Relaxed structures from a DFT study of these cases:
- an O vacancy near the interface of amorphous SiO2 on amorphous InGaZnO4
- an O vacancy with 2 N in place of 2 O beside it near the interface of amorphous SiO2 on amorphous InGaZnO4

They can include metastable forms and reference structures, such as a clean host or a free molecule. Learned potentials proposed many of the starting structures, and made any amorphous part.

A periodic cell (Ga20In20N2O147Si35Zn20, charge -2), relaxed in HSE06:
244
Lattice="11 0 0 0 11 0 0 0 26.3236" pbc="T T T"
Si 9.297 10.066 0.069
O 7.608 9.975 0.158
O 9.743 0.551 0.294
O 6.701 1.895 0.346
O 4.64 3.775 0.521
O 1.578 7.502 0.53
Zn 8.835 2.142 0.579
Zn 0.46 5.809 0.589
Ga 6.265 0.167 0.728
O 2.185 2.494 0.71
O 2.184 10.471 0.813
In 5.421 5.796 0.954
O 9.559 6.056 0.993
O 6.712 7.424 1.081
O 9.992 9.063 1.154
In 8.665 7.597 1.917
Zn 3.01 3.878 2
Ga 0.966 8.716 1.964
O 9.054 3.209 2.147
In 1.942 1.01 2.218
O 1.073 4.725 2.15
O 6.044 10.771 2.474
O 4.346 5.387 2.685
Ga 10.696 3.607 2.829
Zn 4.618 9.408 2.81
O 2.715 8.476 2.882
O 10.956 7.49 3.081
O 0.772 10.265 3.117
O 5.984 2.812 3.17
O 0.43 1.994 3.279
O 3.122 2.518 3.432
O 3.517 10.946 3.392
Zn 7.886 2.538 3.522
O 8.175 8.565 3.654
Ga 5.601 4.485 3.824
Zn 3.69 6.992 3.77
O 7.029 5.636 3.893
Zn 0.814 5.909 3.901
Zn 7.417 10.31 3.867
In 5.042 1.218 4.098
O 8.567 0.826 4.227
Ga 2.229 9.889 4.226
O 5.15 8.209 4.283
O 10.365 4.571 4.412
In 10.629 0.624 4.655
In 9.953 8.166 4.805
O 2.43 6.137 4.903
Zn 6.839 7.4 4.889
Ga 2.546 2.192 5.176
O 6.168 10.867 5.277
O 1.715 0.549 5.43
O 7.444 3.187 5.439
In 8.442 4.981 5.385
O 4.792 4.568 5.468
O 10.592 9.838 5.697
O 8.586 6.979 5.817
O 2.695 9.038 5.752
O 4.165 1.762 5.956
Zn 5.072 9.309 6.039
O 1.831 3.601 6.108
O 0.21 7.03 6.114
Zn 10.901 3.701 6.235
O 10.119 1.907 6.276
Ga 3.126 4.989 6.276
In 7.936 1.312 6.377
Ga 1.89 7.582 6.563
Ga 5.606 3.667 6.89
O 6.273 7.951 6.955
O 9.556 4.785 7.222
In 2.162 10.546 7.327
O 2.985 6.413 7.425
O 8.241 10.523 7.384
O 6.202 2.03 7.499
Ga 10.09 6.598 7.571
Zn 10.119 9.878 7.595
O 4.31 10.211 7.628
O 6.722 4.933 7.702
Ga 4.703 1.016 7.773
O 3.923 3.975 7.803
Ga 7.596 8.861 7.843
Zn 10.499 1.72 8.249
O 9.298 8.149 8.22
O 1.617 8.658 8.208
O 0.427 0.051 8.389
O 2.924 1.301 8.456
O 8.587 2.152 8.52
Zn 5.834 6.615 8.531
Ga 2.54 3.111 8.601
Ga 8.008 3.978 8.69
O 0.697 3.255 8.772
O 0.457 6.165 8.806
In 2.375 6.977 9.429
O 4.422 7.669 9.472
O 5.447 0.687 9.623
O 6.926 9.076 9.55
Ga 7.209 1.402 9.724
Ga 10.88 4.672 9.69
O 9.054 5.033 9.783
In 4.88 9.637 9.807
Zn 0.888 9.537 9.947
O 6.819 3.213 10.021
O 3.185 3.06 10.412
O 6.376 6.189 10.498
O 2.878 10.092 10.654
O 10.275 10.233 10.687
In 2.715 1.09 10.823
Zn 5.069 3.357 10.758
O 3.42 5.731 10.753
In 8.444 9.294 10.93
O 8.022 0.509 11.104
O 1.38 7.991 11.149
O 0.669 4.876 11.321
Ga 8.023 5.746 11.285
Ga 4.834 6.774 11.334
O 9.56 2.647 11.448
Ga 10.138 0.891 11.576
O 8.964 7.316 11.594
Zn 2.489 4.386 11.726
O 0.96 1.424 11.825
O 4.762 8.595 11.988
In 7.707 3.41 12.31
In 0.166 6.841 12.416
N 5.613 2.807 12.542
Zn 10.582 3.826 12.635
In 2.691 9.003 12.654
O 3.438 1.088 12.839
O 7.557 9.366 12.843
Zn 7.78 0.362 13.173
O 4.619 6.104 13.204
O 9.836 0.059 13.287
O 5.823 0.119 13.385
Si 4.929 1.474 13.443
N 10.088 5.482 13.511
Ga 5.78 9.162 13.499
O 2.788 4.418 13.637
O 2.141 7.117 13.559
Zn 8.515 7.779 13.591
O 10.372 8.428 13.633
O 1.288 10.235 13.77
In 1.59 1.404 13.901
O 8.195 2.132 14.038
Si 3.181 5.975 13.983
O 10.855 2.579 14.142
Si 10.703 9.922 14.061
In 5.105 4.052 14.24
O 6.61 7.741 14.5
O 4.08 9.257 14.484
O 4.727 2.119 14.897
Si 9.467 2.523 14.986
Si 9.753 5.426 15.123
O 6.45 5.114 15.255
O 8.618 6.586 15.48
O 9.168 3.988 15.604
O 3.505 5.927 15.601
Si 6.968 6.573 15.566
O 10.284 10.051 15.635
O 1.94 1.81 15.84
O 0.017 5.722 16.111
Si 4.101 9.674 16.055
O 9.676 1.529 16.245
O 5.404 10.598 16.259
O 2.784 10.441 16.566
O 7.879 10.736 16.64
Si 9.471 10.992 16.653
O 4.411 3.874 16.935
O 4.316 8.425 17.045
Si 2.441 0.957 17.067
Si 3.541 5.232 17.064
O 6.587 7.049 17.071
Si 6.476 0.238 17.254
O 6.285 1.849 17.334
O 2.047 4.943 17.605
Si 0.523 5.506 17.595
Si 4.925 2.604 17.808
O 3.738 1.531 17.869
Si 5.268 7.447 17.887
O 4.331 6.151 18.14
O 1.33 0.902 18.247
O 10.005 10.704 18.151
O 0.509 6.975 18.292
O 10.579 4.518 18.473
O 6.328 10.673 18.771
Si 10.962 0.667 19.023
O 10.114 2.025 19.265
O 5.271 3.164 19.3
O 5.791 8.131 19.272
O 2.535 8.106 19.593
Si 10.348 3.538 19.727
Si 1.098 7.369 19.72
Si 5.819 9.642 19.884
O 4.286 9.929 20.332
O 0.289 0.008 20.458
O 3.109 4.037 20.481
O 0.116 8.382 20.507
Si 4.696 3.85 20.62
O 1.305 6.031 20.586
O 0.649 3.512 20.678
O 9.104 4.043 20.654
O 5.293 5.339 20.852
Si 3.285 8.789 20.856
Si 1.745 4.584 21.111
O 6.677 9.797 21.237
Si 0.584 9.701 21.334
O 4.023 7.612 21.701
O 2.147 9.525 21.732
O 5.006 2.956 21.93
Si 5.001 6.378 22.051
Si 8.82 3.938 22.241
O 6.446 6.954 22.425
O 7.557 2.985 22.516
O 1.872 4.739 22.707
O 10.802 9.806 22.72
O 8.874 8.024 22.788
Si 6.735 10.35 22.772
O 6.059 0.814 22.904
O 8.517 5.4 22.906
Si 6.112 2.415 22.969
O 10.153 3.429 22.993
O 8.32 10.588 23.062
Si 7.846 6.854 23.18
O 4.343 5.531 23.29
Si 9.402 9.445 23.388
O 6.105 9.328 23.823
Si 2.9 5.061 23.895
O 5.766 2.924 24.468
Si 10.557 3.469 24.567
O 2.388 6.353 24.739
O 0.722 2.383 24.824
O 2.954 3.691 24.764
O 7.603 6.886 24.786
O 9.636 9.354 24.97
O 2.963 0.925 25.071
O 10.885 4.961 25.149
O 2.841 9.089 25.073
O 9.129 3.204 25.318
Si 2.235 2.367 25.423
In 6.213 8.447 25.634
In 8.7 5.28 25.673
Si 2.776 7.588 25.725
Si 3.176 10.495 25.869
Si 5.938 3.224 26.055
O 4.328 7.287 26.196
O 6.871 4.552 26.294
O 4.784 10.337 26.28

A periodic cell (Ga20In20N2O147Si35Zn20, charge -1, net moment 1 μB), relaxed in HSE06:
244
Lattice="11 0 0 0 11 0 0 0 26.3236" pbc="T T T"
O 7.624 9.968 0.142
Si 9.314 10.067 0.06
O 9.757 0.547 0.328
O 6.717 1.9 0.378
O 4.643 3.771 0.536
O 1.56 7.504 0.516
Zn 8.848 2.143 0.57
Zn 0.448 5.806 0.58
Ga 6.281 0.163 0.7
O 2.172 2.512 0.695
O 2.175 10.478 0.799
In 5.401 5.806 0.922
O 9.544 6.054 0.975
O 6.678 7.445 1.089
O 9.998 9.053 1.149
In 8.645 7.596 1.888
Ga 0.937 8.71 1.939
Zn 2.999 3.877 1.975
In 1.935 1.016 2.188
O 9.053 3.204 2.153
O 1.062 4.736 2.172
O 6.054 10.777 2.452
O 4.318 5.405 2.663
Zn 4.62 9.398 2.738
Ga 10.688 3.61 2.835
O 2.707 8.469 2.848
O 10.959 7.483 3.084
O 0.763 10.261 3.111
O 5.996 2.831 3.157
O 0.447 2.004 3.273
O 3.147 2.508 3.411
O 3.523 10.935 3.355
Zn 7.867 2.514 3.489
O 8.175 8.562 3.64
Zn 3.67 6.996 3.748
Ga 5.565 4.499 3.783
Zn 7.424 10.313 3.831
O 7.017 5.617 3.887
Zn 0.801 5.902 3.916
In 5.04 1.216 4.029
O 8.569 0.84 4.223
O 5.142 8.217 4.238
Ga 2.244 9.868 4.176
O 10.319 4.558 4.428
In 10.652 0.616 4.626
Zn 6.847 7.409 4.828
In 9.958 8.158 4.795
O 2.421 6.173 4.944
Ga 2.558 2.199 5.157
O 6.172 10.89 5.239
O 1.748 0.549 5.409
O 4.774 4.567 5.43
In 8.381 4.949 5.385
O 7.316 3.147 5.542
O 2.656 9.033 5.721
O 10.515 9.855 5.703
O 8.589 6.954 5.799
O 4.232 1.841 5.932
O 1.797 3.621 6.024
Zn 5.072 9.35 5.959
O 0.234 7.036 6.118
Zn 10.868 3.673 6.225
O 10.146 1.867 6.264
Ga 3.128 4.943 6.256
In 7.961 1.252 6.353
Ga 1.954 7.532 6.535
Ga 5.6 3.512 6.774
O 6.216 7.952 6.89
O 9.5 4.776 7.231
In 2.066 10.5 7.292
O 3.2 6.436 7.404
Ga 10.073 6.598 7.523
O 8.125 10.492 7.464
O 6.162 1.851 7.603
Zn 10.013 9.859 7.589
O 4.26 10.15 7.58
Ga 4.555 0.963 7.733
O 3.895 3.918 7.748
O 6.585 4.892 7.65
Ga 7.524 8.777 7.9
Zn 5.312 6.528 8.005
O 9.252 8.112 8.203
O 1.668 8.601 8.206
Zn 10.48 1.697 8.277
O 2.812 1.278 8.363
O 8.566 2.193 8.382
O 0.352 10.97 8.403
Ga 7.969 4.001 8.598
Ga 2.552 3.079 8.657
O 0.471 6.118 8.738
O 0.696 3.242 8.813
Ga 6.964 1.381 9.382
In 2.328 6.994 9.456
O 4.5 7.526 9.521
O 6.89 9.07 9.606
O 5.147 0.654 9.677
Ga 10.841 4.672 9.664
In 4.829 9.548 9.749
O 8.998 4.982 9.802
O 6.824 3.181 9.94
Zn 0.913 9.63 10.009
O 3.341 3.091 10.396
O 2.909 10.074 10.709
Zn 5.216 3.83 10.848
O 3.283 5.746 10.816
O 10.317 10.384 10.811
O 7.736 0.628 10.881
In 3.141 1.087 10.915
O 6.226 5.675 10.966
In 8.403 9.545 10.965
O 1.359 8.021 11.15
O 0.509 4.944 11.349
Ga 8.064 5.792 11.258
O 9.744 2.562 11.446
Ga 4.769 6.697 11.397
O 8.874 7.431 11.452
Zn 2.318 4.277 11.592
Ga 10.577 0.94 11.791
O 1.295 1.597 11.897
In 7.748 2.544 11.899
O 4.783 8.474 12.068
N 5.77 2.832 12.518
In 0.181 6.877 12.453
Zn 10.32 4.009 12.667
In 2.711 8.927 12.725
O 7.624 9.433 12.919
O 3.61 1.163 12.968
O 4.511 5.757 13.25
O 9.971 0.114 13.389
Si 5.094 1.553 13.531
O 2.417 4.208 13.538
N 9.782 5.697 13.539
O 2.135 6.925 13.519
Zn 8.568 7.681 13.481
Ga 5.829 9.149 13.532
O 5.944 0.163 13.553
O 10.38 8.464 13.624
O 1.396 10.165 13.745
Zn 7.937 0.173 13.759
In 1.884 2.068 13.933
Si 3.046 5.667 13.983
O 8.25 2.072 14.083
O 10.856 2.752 14.1
Si 10.847 9.92 14.104
In 5.66 4.145 14.185
O 6.737 7.654 14.415
O 4.155 9.207 14.508
O 4.913 2.339 14.916
Si 9.517 2.56 14.999
Si 9.683 5.483 15.219
O 9.113 4.007 15.602
O 6.45 5.245 15.593
O 3.366 5.66 15.576
Si 7.04 6.709 15.71
O 10.378 10.038 15.674
O 8.669 6.628 15.811
O 2.03 2.033 15.924
O 0.079 5.635 16.057
Si 4.083 9.711 16.057
O 9.81 1.547 16.224
O 5.437 10.562 16.286
O 2.78 10.572 16.416
O 7.93 10.809 16.502
Si 9.545 0.014 16.642
Si 2.464 1.032 17.069
O 4.425 3.804 17.095
Si 3.53 5.129 17.09
O 6.523 7.41 17.061
O 4.137 8.502 17.116
Si 6.534 0.202 17.254
O 6.316 1.799 17.405
Si 0.541 5.496 17.584
O 2.041 4.889 17.683
O 3.774 1.454 17.945
Si 4.96 2.539 17.922
Si 5.158 7.534 17.897
O 4.338 6.159 18.045
O 1.304 0.909 18.192
O 0.562 6.99 18.23
O 9.967 10.743 18.17
O 10.529 4.574 18.46
O 6.452 10.566 18.744
Si 10.956 0.706 19.018
O 10.117 2.068 19.248
O 5.669 8.118 19.331
O 5.323 3.066 19.42
O 2.575 8.15 19.565
Si 10.324 3.585 19.717
Si 1.142 7.399 19.665
Si 5.832 9.638 19.9
O 4.31 9.998 20.347
O 0.3 0.045 20.445
O 0.145 8.41 20.44
O 3.105 4.003 20.463
O 1.361 6.066 20.538
O 0.628 3.571 20.658
Si 4.687 3.833 20.669
O 9.079 4.068 20.655
Si 3.308 8.834 20.842
O 5.255 5.342 20.852
Si 1.757 4.61 21.078
O 6.699 9.789 21.244
Si 0.592 9.719 21.297
O 4.029 7.652 21.7
O 2.152 9.556 21.707
O 4.961 2.991 22.018
Si 4.993 6.403 22.04
Si 8.807 3.946 22.242
O 6.453 6.956 22.4
O 7.537 3 22.518
O 1.883 4.767 22.676
O 10.797 9.802 22.678
O 8.876 8.024 22.8
Si 6.739 10.355 22.775
O 6.061 0.819 22.893
O 8.514 5.399 22.941
Si 6.105 2.417 22.993
O 10.143 3.427 22.983
O 8.319 10.589 23.084
Si 7.837 6.861 23.18
O 4.343 5.573 23.297
Si 9.414 9.45 23.38
O 6.089 9.338 23.819
Si 2.897 5.082 23.877
O 5.78 2.901 24.504
Si 10.556 3.463 24.554
O 2.366 6.364 24.726
O 0.726 2.381 24.804
O 2.951 3.711 24.751
O 7.58 6.894 24.787
O 9.679 9.373 24.961
O 2.974 0.94 25.071
O 10.882 4.954 25.145
O 2.833 9.1 25.064
O 9.129 3.196 25.311
Si 2.238 2.382 25.404
In 8.696 5.277 25.642
In 6.199 8.446 25.619
Si 2.757 7.596 25.708
Si 3.174 10.504 25.857
Si 5.949 3.222 26.078
O 4.309 7.295 26.184
O 6.874 4.558 26.31
O 4.779 10.335 26.287

A periodic cell (Ga20In20O150Si35Zn20), relaxed in r2SCAN:
245
Lattice="11 0 0 0 11 0 0 0 26.3236" pbc="T T T"
Si 9.375 10.187 0.116
O 4.727 10.308 0.141
O 7.728 10.15 0.257
O 6.717 1.902 0.372
Zn 0.521 5.785 0.447
O 9.947 0.661 0.526
Zn 8.727 2.2 0.587
O 1.988 2.464 0.63
O 4.607 3.7 0.611
O 1.643 7.448 0.564
O 1.988 10.37 0.721
Ga 6.248 0.19 0.795
O 9.635 6.07 0.86
O 6.812 7.526 1.127
O 10.147 9.129 1.082
In 5.613 5.785 1.272
In 0.865 0.909 1.558
In 8.827 7.641 1.789
Zn 2.807 3.851 1.856
Ga 0.975 8.725 1.909
O 8.954 3.37 2.08
O 0.951 4.791 2.122
O 3.937 5.514 2.533
O 6.072 10.762 2.539
Zn 4.528 9.511 2.732
Ga 10.572 3.731 2.822
O 2.665 8.64 2.852
O 10.899 7.555 3.082
O 0.598 10.368 3.062
O 0.386 2.121 3.166
O 5.829 2.757 3.175
O 6.513 5.458 3.265
O 3.542 0.107 3.422
Zn 7.702 2.816 3.42
O 8.175 8.662 3.439
O 3.215 3.237 3.671
Ga 4.943 4.315 3.697
Zn 3.51 7.059 3.671
Zn 0.759 5.952 3.814
Zn 7.619 10.433 3.757
O 8.537 1.111 4.07
Zn 6.728 7.243 4.094
Ga 2.165 10.148 4.096
In 5.162 1.101 4.16
O 5.063 8.229 4.201
O 10.31 4.597 4.484
In 10.582 0.769 4.609
In 9.8 8.225 4.801
O 2.287 6.246 4.967
Ga 2.587 2.34 5.108
O 6.45 10.879 5.338
O 1.638 0.775 5.355
O 8.194 6.952 5.362
O 7.274 3.268 5.491
O 4.792 4.8 5.502
In 8.348 4.99 5.522
O 1.814 9.151 5.561
O 9.819 10.089 5.652
O 4.275 2.017 5.901
Zn 5.336 9.217 5.917
O 10.971 7.099 6.17
In 7.944 1.28 6.267
O 10.055 1.996 6.284
Zn 10.886 3.783 6.298
Ga 3.145 5.092 6.297
O 1.883 3.622 6.377
Ga 1.743 7.577 6.462
Ga 5.616 3.586 6.708
O 4.045 10.284 6.833
O 6.226 8.095 7.243
In 1.993 10.543 7.202
O 9.51 4.907 7.308
O 2.95 6.523 7.415
Ga 4.628 0.871 7.522
O 6.204 1.941 7.493
Zn 9.932 9.958 7.579
O 6.63 4.92 7.731
Ga 10.089 6.67 7.732
O 4.027 3.998 7.926
O 8.006 10.769 7.933
O 9.194 8.217 8.199
O 1.538 8.652 8.199
Ga 7.468 8.986 8.185
O 2.876 1.242 8.311
Zn 10.409 1.742 8.293
O 0.288 0.042 8.356
Ga 2.455 3.047 8.386
O 8.568 2.281 8.514
Zn 5.755 6.665 8.469
O 0.624 3.237 8.814
Ga 7.862 3.972 8.756
O 0.412 6.18 8.93
O 5.353 0.332 9.201
Ga 7.075 1.168 9.201
In 2.384 7.054 9.406
O 4.429 7.719 9.624
Ga 10.825 4.637 9.719
Zn 4.868 4.043 9.81
O 8.977 4.899 9.935
Zn 0.908 9.572 9.913
O 6.596 3.119 10
O 6.985 8.922 9.968
O 3.158 3.023 10.258
In 4.966 9.652 10.315
O 6.31 6.014 10.479
O 3.489 5.554 10.588
O 2.766 10.018 10.641
In 2.966 1.049 10.732
O 7.659 0.611 10.907
O 10.441 10.356 10.907
O 1.398 7.954 11.139
In 8.519 9.633 11.132
Ga 7.994 5.853 11.221
Ga 4.795 6.699 11.316
O 0.54 4.898 11.406
O 9.813 2.43 11.493
Zn 2.393 4.239 11.555
O 9.033 7.276 11.732
In 7.732 2.514 11.8
O 4.58 0.396 11.897
Ga 10.712 0.88 11.956
O 1.441 1.527 12.145
O 4.814 8.444 12.166
In 0.199 6.85 12.401
O 7.745 4.561 12.526
Zn 10.48 3.82 12.66
In 2.699 8.925 12.72
O 5.835 2.514 12.88
O 7.661 9.435 13.028
O 4.616 5.7 13.086
Si 5.029 1.119 13.278
O 2.243 6.869 13.431
O 2.49 4.19 13.508
O 9.99 10.998 13.479
Zn 8.579 7.813 13.643
O 10.217 5.483 13.696
Ga 5.816 9.126 13.68
In 6.104 4.337 13.784
O 10.465 8.332 13.774
O 1.428 10.098 13.844
Si 3.163 5.629 13.922
O 6.034 0.038 13.967
Zn 7.983 0.169 13.957
O 8.282 2.075 14.089
In 1.933 2.127 14.204
O 10.887 2.688 14.191
Si 10.895 9.829 14.223
O 3.853 1.516 14.252
O 6.651 7.565 14.395
O 4.098 9.165 14.572
Si 9.517 2.521 15.052
Si 9.806 5.417 15.254
O 3.505 5.66 15.505
O 8.681 6.59 15.516
O 9.149 3.995 15.636
O 6.428 5.143 15.568
Si 7.025 6.617 15.668
O 10.402 9.977 15.782
O 0.125 5.667 16.129
Si 4.026 9.61 16.145
O 1.814 1.973 16.223
O 9.764 1.506 16.281
O 5.399 10.399 16.455
O 7.922 10.736 16.486
O 2.746 10.481 16.566
Si 9.535 10.968 16.713
O 4.411 3.637 16.904
Si 3.646 5.054 17.003
O 6.617 7.326 17.047
O 4.128 8.31 17.107
Si 6.538 0.121 17.293
Si 2.41 0.93 17.255
O 6.272 1.724 17.332
O 2.155 4.899 17.63
Si 0.649 5.486 17.635
Si 4.942 2.486 17.907
Si 5.232 7.433 17.893
O 3.766 1.399 18.045
O 4.528 5.983 18.006
O 0.632 6.98 18.266
O 9.904 10.724 18.254
O 1.336 0.698 18.447
O 10.642 4.54 18.48
O 6.572 10.56 18.815
Si 10.901 0.655 19.143
O 10.122 2.067 19.261
O 5.336 3.143 19.341
O 5.744 8.076 19.301
O 2.642 8.076 19.602
Si 10.376 3.572 19.748
Si 1.183 7.382 19.714
Si 5.894 9.59 19.915
O 4.36 9.968 20.289
O 3.136 4.059 20.434
O 0.196 8.422 20.458
O 0.118 0.045 20.614
Si 4.719 3.868 20.637
O 9.117 4.106 20.642
O 1.326 6.042 20.593
O 0.677 3.522 20.695
Si 3.358 8.833 20.847
O 5.312 5.366 20.86
Si 1.785 4.593 21.112
O 6.694 9.705 21.303
Si 0.618 9.713 21.357
O 4.078 7.674 21.746
O 2.207 9.617 21.665
O 4.966 2.983 21.968
Si 5.04 6.41 22.069
Si 8.812 3.973 22.227
O 6.49 6.984 22.442
O 7.516 3.065 22.503
O 1.935 4.736 22.707
O 10.916 9.704 22.788
Si 6.8 10.375 22.793
O 6.101 0.834 22.865
O 10.135 3.389 22.942
O 8.909 8.061 22.884
Si 6.099 2.437 22.983
O 8.567 5.425 22.958
O 8.401 10.644 22.974
Si 7.875 6.882 23.228
O 4.396 5.546 23.307
Si 9.458 9.506 23.395
Si 2.966 5.029 23.906
O 6.22 9.417 23.938
O 5.754 2.899 24.5
Si 10.572 3.387 24.502
O 0.744 2.279 24.681
O 3.002 3.624 24.735
O 2.45 6.272 24.818
O 7.613 6.887 24.831
O 9.69 9.607 24.979
O 2.985 0.866 25.108
O 10.924 4.863 25.098
O 2.942 9.009 25.103
Si 2.236 2.321 25.345
O 9.149 3.102 25.278
In 8.691 5.202 25.624
In 6.202 8.397 25.677
Si 2.881 7.511 25.791
Si 3.155 10.431 25.905
Si 5.887 3.23 26.092
O 6.852 4.542 26.313
O 4.424 7.232 26.278
